Relaxed structures from a DFT study of these cases:
- N on O's site with added F near the interface of amorphous Al2O3 on amorphous InGaZnO4
- N on O's site near the interface of amorphous Al2O3 on amorphous InGaZnO4

They can include metastable forms and reference structures, such as a clean host or a free molecule. Learned potentials proposed many of the starting structures, and made any amorphous part.

A periodic cell (Al52Ga20In20NO157Zn20, charge -1), relaxed in r2SCAN:
270
Lattice="11 0 0 0 11 0 0 0 25.6374" pbc="T T T"
O 7.574 9.481 0.202
O 0.281 9.919 0.239
Ga 8.289 3.754 0.336
In 2.555 3.955 0.475
O 5.662 7.205 0.62
Zn 6.956 0.258 0.665
Zn 3.563 0.527 0.676
Ga 5.689 5.319 1.04
O 8.933 5.34 1.111
In 3.542 7.499 1.091
O 1.366 7.716 1.143
In 9.405 9.077 1.054
O 5.852 3.237 1.152
In 10.918 6.145 1.192
O 3.834 5.372 1.311
O 3.086 2.213 1.604
O 9.091 2.678 1.629
O 3.315 9.79 1.557
O 0.403 0.973 1.743
Zn 10.994 2.904 1.679
Zn 1.442 9.636 1.874
O 0.923 4.507 2.182
O 5.765 0.275 2.276
O 8.777 10.607 2.416
Ga 5.743 2.097 2.526
O 9.634 7.545 2.55
O 6.364 5.604 2.804
Zn 8.415 5.796 3.005
Ga 10.349 0.292 3.076
O 4.214 7.678 3.103
Ga 2.795 2.033 3.396
Zn 8.828 2.89 3.544
O 0.379 9.73 3.529
In 4.225 9.871 3.457
O 7.138 2.032 3.749
O 1.024 6.713 3.764
O 4.547 2.653 3.855
Zn 4.913 4.694 3.874
Ga 1.313 4.863 4.008
Ga 10.706 7.988 4.01
O 2.855 0.353 4.061
In 7.351 10.888 4.085
O 1.516 2.974 4.254
O 9.281 4.556 4.319
In 5.987 7.315 4.255
Zn 2.828 7.14 4.354
O 5.993 9.376 4.364
O 10.044 1.434 4.476
O 3.174 5.184 4.587
O 7.85 6.876 5.012
O 2.922 8.9 5.143
Zn 1.606 10.318 5.107
O 6.214 4.223 5.257
Ga 5.783 2.439 5.388
O 8.692 9.975 5.427
Zn 0.223 2.853 5.704
O 10.561 8.034 5.807
O 6.519 0.844 5.879
O 0.858 4.855 5.95
In 8.085 4.946 6.008
O 5.019 7.012 6.126
In 9.713 0.455 6.422
In 2.838 4.195 6.528
In 8.59 8.181 6.61
O 4.381 2.619 6.693
O 0.655 10.655 6.72
Zn 0.165 6.447 6.768
In 3.768 8.419 6.981
O 9.842 2.517 7.054
O 1.663 2.492 7.172
O 9.27 6.213 7.42
Zn 3.144 1.254 7.501
O 4.122 10.511 7.46
Zn 5.666 5.943 7.568
O 1.691 7.647 7.591
In 6.32 10.813 7.662
O 6.981 8.79 7.835
N 7.068 4.319 7.877
Ga 0.734 9.245 7.895
O 4.042 4.91 8.011
O 8.429 0.34 8.096
Ga 5.286 3.419 8.248
In 8.148 2.492 8.478
O 6.132 1.75 8.606
O 10.044 8.945 8.632
In 0.283 2.923 8.775
Zn 8.317 5.416 9.045
O 4.162 8.35 9.061
O 1.854 9.666 9.378
Ga 3.834 10.203 9.407
O 3.313 1.078 9.501
O 5.907 6.228 9.513
O 10.912 1.052 9.628
O 9.466 3.749 9.602
Zn 2.225 7.573 9.567
In 6.311 8.24 9.766
O 1.805 3.765 9.87
O 5.705 10.357 9.937
In 9.314 10.822 9.939
O 4.806 3.454 10.134
Ga 10 7.779 10.135
Zn 1.539 0.339 10.293
O 8.323 7 10.262
O 0.505 6.8 10.354
Zn 6.07 1.342 10.508
Ga 4.668 5.264 10.535
O 8.069 1.425 10.59
Ga 3.107 2.709 10.806
O 3.201 6.459 10.816
O 9.782 9.296 11.281
In 1.396 5.173 11.479
In 9.212 2.813 11.639
O 2.146 1.393 11.748
O 3.409 9.414 11.815
Zn 7.514 6.229 11.97
Ga 4.228 7.528 12.03
O 5.898 8.49 12.017
O 10.943 3.758 12.143
O 3.165 4.096 12.131
O 5.235 1.266 12.229
O 5.428 5.949 12.166
Zn 5.088 10.358 12.324
O 8.107 4.467 12.375
O 10.158 1.163 12.828
Ga 0.985 1.324 13.112
Ga 9.816 8.871 13.07
O 8.31 7.703 13.223
Ga 2.311 9.182 13.326
O 0.589 8.257 13.367
Zn 4.322 4.781 13.463
O 3.234 7.422 13.539
Ga 5.956 2.018 13.706
O 0.918 5.503 13.658
Ga 6.718 8.434 13.783
O 7.807 2.183 13.858
Al 0.039 4.017 13.883
O 5.884 3.812 14.049
O 1.503 10.768 13.965
Al 7.767 4.044 14.054
O 6.305 10.204 14.065
O 1.046 2.659 14.344
O 9.505 9.893 14.548
Al 0.766 6.948 14.567
In 9.323 1.019 14.792
O 9.515 3.959 14.817
O 7.462 5.568 15.027
O 3.151 9.28 15.124
O 5.765 7.619 15.236
O 4.135 5.712 15.314
Al 3.666 7.544 15.342
O 5.327 1.435 15.394
O 10.264 7.188 15.472
Al 1.962 10.446 15.697
Al 6.213 10.925 15.674
O 3.089 3.426 15.846
Al 5.834 5.7 15.827
O 1.999 6.812 15.787
Al 8.72 6.438 15.958
Al 9.88 8.918 15.982
Al 1.404 2.556 16.11
Al 2.489 5.082 16.117
O 7.859 0.273 16.239
O 2.238 1.025 16.321
O 10.536 1.901 16.392
Al 4.61 2.761 16.419
O 0.718 4.287 16.399
O 8.26 8.178 16.353
O 0.467 9.652 16.395
Al 9.854 3.598 16.66
O 5.746 4.109 16.781
O 5.571 9.745 16.8
Al 6.572 8.21 16.934
O 8.08 2.812 17.196
O 8.934 5.156 17.183
O 3.98 7.686 17.294
O 6.625 6.391 17.385
Al 7.294 4.33 17.608
O 2.732 10.173 17.695
Al 7.922 1.161 17.769
Al 4.211 9.331 17.838
O 4.298 1.937 17.936
O 2.615 5.238 17.888
O 1.536 2.557 18.115
Al 0.976 9.583 18.116
Al 2.634 1.062 18.164
Al 2.765 6.905 18.348
O 10.281 3.495 18.519
Al 1.135 4.343 18.49
O 6.502 0.548 18.642
O 1.391 7.952 18.584
O 10.207 9.093 18.621
Al 10.899 1.812 18.729
O 6.797 8.517 18.711
O 9.34 0.825 18.764
O 0.102 5.763 18.845
O 0.871 0.207 18.865
Al 7.216 6.79 19.143
Al 9.464 5.042 19.226
O 7.478 4.729 19.325
Al 10.696 7.436 19.293
O 8.945 6.826 19.373
Al 5.127 1.513 19.473
O 4.573 9.351 19.625
Al 9.488 10.314 19.676
Al 6.399 9.977 19.786
O 3.348 0.883 19.897
O 3.475 6.776 19.966
O 1.838 4.286 20.306
O 5.962 6.394 20.344
O 6 2.801 20.45
O 0.437 1.913 20.503
O 7.998 10.206 20.526
Al 0.977 0.197 20.752
Al 6.161 4.625 20.768
Al 4.861 7.769 20.757
O 5.579 0.353 20.879
O 2.066 9.755 20.852
O 9.793 4.701 20.953
Al 2.945 5.477 21.026
O 0.124 7.462 21.016
Al 3.762 10.462 20.955
O 10.44 10.381 21.115
Al 1.307 3.047 21.455
O 6.221 8.78 21.458
O 4.376 4.57 21.598
Al 6.606 1.662 21.817
Al 0.081 5.776 21.828
Al 1.674 8.172 21.782
O 3.631 8.288 22.015
Al 7.597 9.628 22.145
O 1.859 6.289 22.165
O 8.271 2.346 22.253
O 7.192 4.862 22.286
Al 8.874 4.205 22.392
O 2.692 2.469 22.477
O 1.013 0.448 22.563
O 0.469 4.002 22.654
O 3.87 10.955 22.758
Al 4.144 3.384 22.895
Al 10.613 10.243 22.898
O 6.985 0.11 23.013
O 9.059 9.084 23.005
O 5.617 2.42 23.114
O 9.788 5.945 23.091
Al 2.477 0.879 23.313
O 0.761 8.846 23.285
O 5.024 6.441 23.561
Al 4.138 7.908 23.641
Al 6.577 5.766 23.689
Al 5.347 10.837 23.739
Al 9.276 7.465 23.766
Al 8.716 1.741 23.878
O 10.001 0.545 24.199
O 9.315 3.553 24.204
O 7.572 7.17 24.186
O 5.351 9.132 24.241
Al 0.096 3.953 24.342
O 4.053 3.498 24.662
O 2.817 8.025 24.768
O 2.154 0.56 24.973
Al 5.71 2.663 25.004
Al 1.038 8.39 25.025
O 6.688 4.616 25.075
O 5.194 0.832 25.209
O 7.508 1.966 25.181
O 0.977 5.178 25.22
O 10.253 7.666 25.237
Al 6.55 8.232 25.19
O 0.584 2.597 25.358
Al 0.45 0.757 25.516

A periodic cell (Al52Ga20In20NO157Zn20, charge -1), relaxed in r2SCAN:
270
Lattice="11 0 0 0 11 0 0 0 25.6374" pbc="T T T"
O 7.561 9.442 0.2
O 0.282 9.877 0.23
Ga 8.282 3.728 0.282
In 2.529 3.895 0.463
Zn 6.927 0.219 0.655
Zn 3.527 0.514 0.686
O 5.704 7.135 0.673
O 8.926 5.316 1.046
In 3.547 7.466 1.044
In 9.406 9.048 1.023
O 5.789 3.155 1.143
Ga 5.627 5.214 1.057
O 1.381 7.668 1.093
O 3.783 5.355 1.216
In 10.931 6.108 1.165
O 9.086 2.617 1.53
O 3.051 2.18 1.647
Zn 10.985 2.852 1.648
O 3.28 9.784 1.569
O 0.383 0.921 1.736
Zn 1.416 9.525 1.888
O 0.93 4.439 2.158
O 5.778 0.241 2.302
O 8.779 10.552 2.424
O 9.723 7.519 2.467
Ga 5.781 2.071 2.566
O 6.284 5.401 2.833
Zn 8.402 5.823 2.88
O 4.184 7.67 3.046
Ga 10.364 0.207 3.078
Ga 2.796 2.023 3.446
Zn 8.865 2.771 3.441
In 4.199 9.855 3.46
O 0.361 9.639 3.57
O 1.06 6.705 3.708
O 7.176 1.994 3.77
O 4.587 2.614 3.906
Ga 1.312 4.843 3.96
Ga 10.666 7.869 4.046
O 2.853 0.343 4.117
O 9.413 4.475 4.077
Zn 5.006 4.604 4.077
In 5.945 7.271 4.116
In 7.325 10.834 4.07
O 1.559 2.965 4.371
Zn 2.86 7.089 4.357
O 5.953 9.334 4.4
O 10.095 1.377 4.463
O 7.899 6.866 4.542
O 3.212 5.141 4.556
O 2.926 8.852 5.129
Zn 1.584 10.222 5.073
O 8.674 9.917 5.43
Ga 5.633 2.329 5.548
O 6.229 4.08 5.637
Zn 0.068 2.998 5.753
In 8.29 4.772 5.756
O 0.847 4.933 5.835
O 10.385 7.792 5.849
O 6.503 0.791 5.9
O 4.989 6.91 6.022
In 9.632 0.492 6.368
In 2.767 4.134 6.436
In 8.299 8.003 6.4
O 4.05 2.366 6.598
O 9.297 2.763 6.701
O 0.719 10.781 6.722
Zn 0.37 6.502 6.918
In 3.927 8.425 6.933
Zn 2.633 1.063 7.197
O 1.357 2.664 7.289
N 7.86 6.053 7.294
Zn 5.853 5.719 7.384
O 4.058 10.519 7.357
O 1.805 7.854 7.649
In 6.302 10.892 7.72
O 6.892 8.892 7.797
O 4.149 4.638 7.939
Ga 0.85 9.419 8.005
O 8.479 0.375 8.125
O 6.162 2.057 8.544
In 8.213 2.445 8.527
Ga 4.461 2.873 8.527
O 10.787 5.597 8.469
O 10.224 9.153 8.828
In 0.239 3.603 8.92
Zn 8.845 5.696 8.904
O 3.359 1.394 9.144
O 4.183 8.425 9.082
Ga 3.817 10.333 9.272
O 5.994 6.149 9.373
O 1.935 10.088 9.383
O 10.786 1.522 9.593
Zn 2.347 7.571 9.569
O 9.145 3.853 9.661
In 6.344 8.184 9.682
O 5.619 10.567 9.836
Zn 1.545 0.924 9.955
In 9.479 10.949 10.007
O 1.885 3.994 10.094
O 8.472 7.146 10.294
Ga 10.147 7.967 10.302
O 4.685 3.459 10.403
Zn 6.091 1.415 10.545
Ga 4.831 5.314 10.468
O 8.052 1.421 10.611
O 0.741 7.205 10.713
O 3.333 6.43 10.797
Ga 3.021 3.016 11.229
O 9.831 9.465 11.435
O 2.195 1.449 11.688
In 9.184 2.848 11.666
In 1.404 5.428 11.675
Zn 7.68 6.287 11.942
O 5.963 8.553 11.919
O 3.438 9.377 11.863
Ga 4.294 7.568 12.004
O 10.935 3.83 12.109
O 5.542 5.996 12.125
O 5.217 1.299 12.255
Zn 5.056 10.389 12.344
O 8.145 4.521 12.425
O 2.962 4.236 12.584
O 10.17 1.185 12.804
Ga 1.004 1.309 13.063
Ga 9.845 8.961 13.198
O 8.36 7.755 13.265
Ga 2.307 9.12 13.321
Zn 4.43 4.961 13.483
O 3.297 7.346 13.519
O 0.584 8.281 13.526
Ga 5.955 2.065 13.715
O 7.808 2.198 13.817
O 0.715 5.583 13.752
Ga 6.735 8.45 13.753
Al 0.012 4.005 13.869
O 1.556 10.777 13.905
O 6.283 10.206 14.046
O 5.913 3.862 14.078
Al 7.79 4.072 14.084
O 1.022 2.638 14.324
Al 0.686 6.982 14.737
O 9.531 9.944 14.692
In 9.33 1.063 14.8
O 9.512 3.873 14.841
O 7.508 5.588 15.062
O 3.153 9.252 15.098
O 5.767 7.624 15.208
Al 3.695 7.532 15.333
O 5.327 1.45 15.383
O 4.167 5.716 15.381
Al 1.982 10.456 15.636
O 10.249 7.236 15.704
Al 6.204 10.932 15.654
O 3.095 3.416 15.848
Al 5.869 5.681 15.838
O 2.032 6.799 15.813
Al 1.419 2.545 16.093
Al 2.514 5.067 16.127
Al 8.671 6.497 16.082
O 7.834 0.303 16.226
Al 9.866 8.984 16.188
O 2.268 1.018 16.296
O 10.562 1.883 16.426
Al 4.616 2.763 16.42
O 0.731 4.273 16.407
O 8.203 8.244 16.378
O 0.537 9.666 16.375
Al 9.873 3.585 16.673
O 5.765 4.097 16.798
O 5.556 9.763 16.788
Al 6.525 8.221 16.927
O 8.094 2.79 17.215
O 8.936 5.13 17.213
O 4.009 7.692 17.304
O 6.659 6.397 17.371
Al 7.305 4.292 17.63
O 2.769 10.189 17.709
Al 7.908 1.143 17.771
O 4.315 1.933 17.932
O 2.629 5.222 17.896
Al 4.23 9.335 17.855
Al 2.659 1.06 18.147
O 1.552 2.533 18.106
Al 1.04 9.587 18.077
Al 2.773 6.897 18.33
O 10.297 3.477 18.522
Al 1.143 4.319 18.48
O 10.171 9.077 18.46
O 1.395 7.954 18.568
O 6.498 0.529 18.652
O 9.337 0.793 18.742
Al 10.902 1.783 18.689
O 6.752 8.502 18.714
O 0.11 5.749 18.823
O 0.864 0.177 18.851
Al 7.208 6.783 19.142
Al 9.469 5.034 19.202
Al 10.705 7.421 19.242
O 7.471 4.728 19.334
O 8.946 6.831 19.333
Al 5.129 1.505 19.473
O 4.568 9.347 19.639
Al 9.489 10.272 19.625
Al 6.394 9.964 19.794
O 3.355 0.882 19.89
O 3.467 6.76 19.954
O 1.831 4.259 20.294
O 5.956 6.381 20.346
O 5.998 2.791 20.445
O 0.426 1.879 20.479
O 8.009 10.16 20.505
Al 0.971 0.167 20.728
Al 4.853 7.756 20.745
Al 6.154 4.611 20.773
O 2.079 9.739 20.839
O 5.581 0.342 20.881
O 9.78 4.692 20.927
Al 3.762 10.463 20.947
Al 2.936 5.455 21.011
O 0.122 7.452 20.97
O 10.452 10.306 21.062
Al 1.292 3.014 21.433
O 6.212 8.765 21.459
O 4.364 4.55 21.599
Al 6.598 1.643 21.814
Al 0.067 5.761 21.797
Al 1.675 8.149 21.758
O 3.625 8.24 22.007
O 1.837 6.263 22.142
Al 7.598 9.6 22.133
O 8.265 2.311 22.233
O 7.186 4.83 22.288
Al 8.875 4.177 22.372
O 0.995 0.415 22.538
O 2.676 2.432 22.456
O 0.441 3.962 22.627
O 3.864 10.919 22.752
Al 4.126 3.348 22.885
Al 10.606 10.2 22.864
O 6.984 0.076 23.01
O 9.057 9.045 22.982
O 5.6 2.386 23.104
O 9.777 5.917 23.062
Al 2.461 0.843 23.298
O 0.762 8.817 23.256
O 5.018 6.399 23.594
Al 4.142 7.871 23.626
Al 6.57 5.717 23.704
Al 5.341 10.785 23.737
Al 9.266 7.427 23.752
Al 8.695 1.688 23.859
O 9.989 0.496 24.176
O 9.302 3.514 24.18
O 7.569 7.122 24.188
O 5.355 9.079 24.248
Al 0.085 3.902 24.318
O 4.023 3.427 24.652
O 2.819 8.019 24.739
O 2.142 0.525 24.957
Al 5.685 2.601 24.997
Al 1.036 8.36 24.996
O 6.662 4.552 25.077
O 5.172 0.773 25.209
O 7.48 1.916 25.152
O 0.958 5.127 25.196
O 10.259 7.635 25.201
Al 6.546 8.171 25.207
O 0.577 2.547 25.335
Al 0.438 0.707 25.506

A periodic cell (Al52Ga20In20NO157Zn20, charge +1), relaxed in r2SCAN:
270
Lattice="11 0 0 0 11 0 0 0 25.6374" pbc="T T T"
O 7.572 9.473 0.244
Ga 8.296 3.751 0.302
O 0.281 9.925 0.258
In 2.569 3.938 0.486
Zn 6.92 0.245 0.652
Zn 3.546 0.533 0.678
O 5.726 7.171 0.695
Ga 5.687 5.279 1.082
O 8.971 5.323 1.1
In 10.947 6.143 1.142
In 3.572 7.497 1.074
O 1.384 7.718 1.133
In 9.416 9.093 1.063
O 5.838 3.212 1.181
O 3.835 5.372 1.317
O 3.086 2.2 1.648
O 9.065 2.654 1.603
Zn 10.963 2.902 1.639
O 3.347 9.799 1.582
O 0.406 0.986 1.769
Zn 1.474 9.638 1.849
O 0.934 4.468 2.165
O 5.811 0.264 2.335
O 9.65 7.537 2.549
O 8.822 10.59 2.499
Ga 5.779 2.09 2.571
O 6.394 5.492 2.895
Zn 8.488 5.797 2.966
Ga 10.383 0.313 3.124
O 4.283 7.677 3.077
Ga 2.801 2.017 3.436
Zn 8.781 2.884 3.485
O 0.413 9.734 3.511
In 4.28 9.859 3.473
O 1.087 6.725 3.714
O 7.136 2.045 3.833
O 4.579 2.666 3.903
Ga 1.352 4.873 3.937
Zn 4.987 4.643 3.986
Ga 10.767 7.979 3.963
O 2.904 0.343 4.126
In 7.374 10.882 4.11
O 9.393 4.517 4.24
In 6.052 7.285 4.213
Zn 2.91 7.094 4.308
O 1.61 3.001 4.401
O 6.054 9.326 4.401
O 10.094 1.484 4.54
O 3.211 5.151 4.576
O 7.916 6.826 5.017
Zn 1.618 10.192 5.04
O 2.968 8.833 5.132
Ga 5.623 2.313 5.513
O 8.737 10.092 5.538
Zn 10.871 3.132 5.625
O 6.234 4.091 5.629
O 0.801 4.932 5.848
O 10.647 8.137 5.77
O 6.43 0.752 5.882
In 8.292 4.911 5.99
O 5.021 6.814 6.038
In 2.644 3.938 6.335
In 9.704 0.646 6.489
O 3.992 2.249 6.568
In 8.655 8.215 6.557
Zn 0.306 6.552 6.705
O 0.83 10.761 6.741
O 9.14 3 6.811
In 3.903 8.285 6.926
Zn 2.583 0.89 7.147
Zn 5.483 5.283 7.12
O 1.176 2.528 7.156
O 9.419 6.239 7.334
O 4.141 10.345 7.358
O 1.759 7.671 7.598
In 6.362 10.814 7.685
O 7.089 8.811 7.841
Ga 0.812 9.283 7.884
O 3.886 4.47 7.956
O 8.44 0.567 8.147
N 6.931 4.931 8.426
Ga 4.321 2.693 8.515
O 5.998 1.861 8.572
In 7.905 2.76 8.613
O 10.127 9.054 8.622
In 0.283 3.059 8.956
Zn 8.709 5.586 9.043
O 3.238 1.162 9.078
O 4.313 8.216 9.052
Ga 3.892 10.142 9.238
O 1.99 9.69 9.347
O 6.093 5.825 9.392
O 10.961 1.09 9.543
Zn 2.265 7.514 9.538
O 9.477 3.832 9.635
In 6.39 8.119 9.686
O 5.688 10.405 9.825
In 9.31 10.998 10.003
Zn 1.641 0.429 10.14
O 1.766 3.907 10.053
Ga 10.033 7.966 10.166
O 8.352 7.127 10.25
O 4.535 3.325 10.366
O 0.489 6.9 10.367
Zn 6.034 1.303 10.539
Ga 4.69 5.165 10.454
O 7.997 1.584 10.582
O 3.248 6.377 10.735
Ga 2.895 2.946 11.24
O 9.779 9.435 11.308
In 1.228 5.322 11.626
O 2.156 1.356 11.702
In 9.166 2.834 11.794
O 3.413 9.357 11.797
O 5.933 8.468 11.93
O 5.454 5.925 12.024
Zn 7.583 6.301 11.993
Ga 4.246 7.511 11.95
O 5.183 1.228 12.241
O 10.959 3.672 12.251
O 8.121 4.548 12.397
Zn 5.026 10.323 12.384
O 2.898 4.236 12.518
O 10.099 1.048 12.753
Ga 0.92 1.24 13.05
Ga 9.82 8.984 13.116
O 8.331 7.779 13.208
Ga 2.309 9.115 13.304
O 0.558 8.275 13.387
Zn 4.356 4.916 13.488
O 3.281 7.351 13.482
O 0.606 5.612 13.638
Ga 5.927 2.039 13.679
O 7.787 2.186 13.733
Ga 6.717 8.443 13.776
O 1.537 10.735 13.902
O 5.881 3.842 14.01
O 6.258 10.197 14.046
Al 0.071 3.994 14.063
Al 7.747 4.074 14.059
O 1.006 2.511 14.32
Al 0.653 6.995 14.639
O 9.51 9.947 14.623
In 9.302 1.074 14.799
O 9.437 3.797 14.828
O 7.477 5.602 15.025
O 3.151 9.245 15.075
O 5.752 7.622 15.213
Al 3.666 7.523 15.318
O 5.32 1.458 15.365
O 4.146 5.715 15.351
O 10.221 7.245 15.613
Al 1.98 10.441 15.646
O 1.992 6.792 15.721
Al 6.18 10.935 15.659
O 3.085 3.422 15.819
Al 5.847 5.713 15.839
Al 1.423 2.528 16.072
O 0.671 4.274 16.055
Al 2.454 5.065 16.081
Al 8.655 6.502 16.051
Al 9.854 8.983 16.1
O 7.819 0.318 16.213
O 2.269 1.009 16.297
Al 4.606 2.774 16.407
O 8.199 8.257 16.354
O 0.506 9.662 16.362
O 10.544 1.878 16.457
Al 9.828 3.578 16.66
O 5.763 4.112 16.767
O 5.539 9.758 16.789
Al 6.532 8.237 16.937
O 8.084 2.803 17.231
O 8.931 5.145 17.183
O 3.968 7.673 17.288
O 6.66 6.41 17.365
Al 7.292 4.314 17.627
O 2.749 10.173 17.685
Al 7.898 1.15 17.774
O 2.521 5.223 17.85
O 4.307 1.952 17.924
Al 4.206 9.316 17.854
O 1.546 2.591 18.049
Al 2.647 1.066 18.138
Al 1.008 9.592 18.076
Al 2.745 6.885 18.338
O 10.325 3.518 18.491
O 10.186 9.101 18.519
O 6.486 0.538 18.647
Al 10.892 1.794 18.637
Al 1.162 4.312 18.645
O 1.384 7.958 18.566
O 9.33 0.811 18.745
O 6.753 8.515 18.716
O 0.882 0.213 18.822
O 0.124 5.755 18.885
Al 7.211 6.797 19.148
Al 9.464 5.054 19.211
O 7.476 4.748 19.33
O 8.95 6.844 19.32
Al 10.703 7.446 19.268
Al 5.123 1.526 19.471
O 4.557 9.352 19.637
Al 9.481 10.298 19.646
Al 6.386 9.979 19.798
O 3.344 0.901 19.882
O 3.467 6.744 19.948
O 1.883 4.247 20.346
O 0.45 1.922 20.439
O 5.959 6.399 20.352
O 5.994 2.813 20.454
O 7.998 10.182 20.514
Al 0.978 0.205 20.713
Al 4.848 7.77 20.747
Al 6.159 4.633 20.791
O 5.57 0.363 20.882
O 9.773 4.72 20.941
O 2.077 9.767 20.851
Al 3.763 10.489 20.945
O 0.11 7.489 20.999
Al 2.952 5.481 21.062
O 10.453 10.363 21.072
Al 1.298 3.002 21.477
O 6.202 8.788 21.468
O 4.383 4.585 21.641
Al 6.599 1.667 21.821
Al 0.056 5.793 21.812
Al 1.669 8.18 21.775
O 3.617 8.234 22.017
Al 7.595 9.621 22.141
O 1.823 6.284 22.158
O 8.269 2.342 22.25
O 7.194 4.859 22.306
Al 8.878 4.194 22.388
O 0.997 0.481 22.53
O 2.695 2.461 22.5
O 0.428 3.972 22.636
O 3.866 10.932 22.762
Al 4.144 3.376 22.916
Al 10.611 10.248 22.867
O 6.987 0.104 23.016
O 9.064 9.083 22.994
O 5.613 2.408 23.128
O 9.792 5.945 23.096
Al 2.468 0.859 23.308
O 0.771 8.869 23.28
O 5.03 6.434 23.641
Al 4.148 7.904 23.643
Al 6.586 5.755 23.719
Al 5.348 10.819 23.742
Al 9.28 7.468 23.766
Al 8.701 1.718 23.871
O 10.001 0.533 24.194
O 9.31 3.543 24.21
O 7.585 7.162 24.207
Al 0.097 3.937 24.33
O 5.363 9.117 24.268
O 4.059 3.476 24.686
O 2.829 8.046 24.772
O 2.142 0.544 24.971
Al 5.71 2.643 25.018
Al 1.047 8.406 25.016
O 6.694 4.598 25.106
O 5.189 0.809 25.225
O 7.497 1.948 25.179
O 0.998 5.153 25.205
O 10.266 7.676 25.234
Al 6.56 8.209 25.221
O 0.58 2.584 25.357
Al 0.439 0.752 25.515
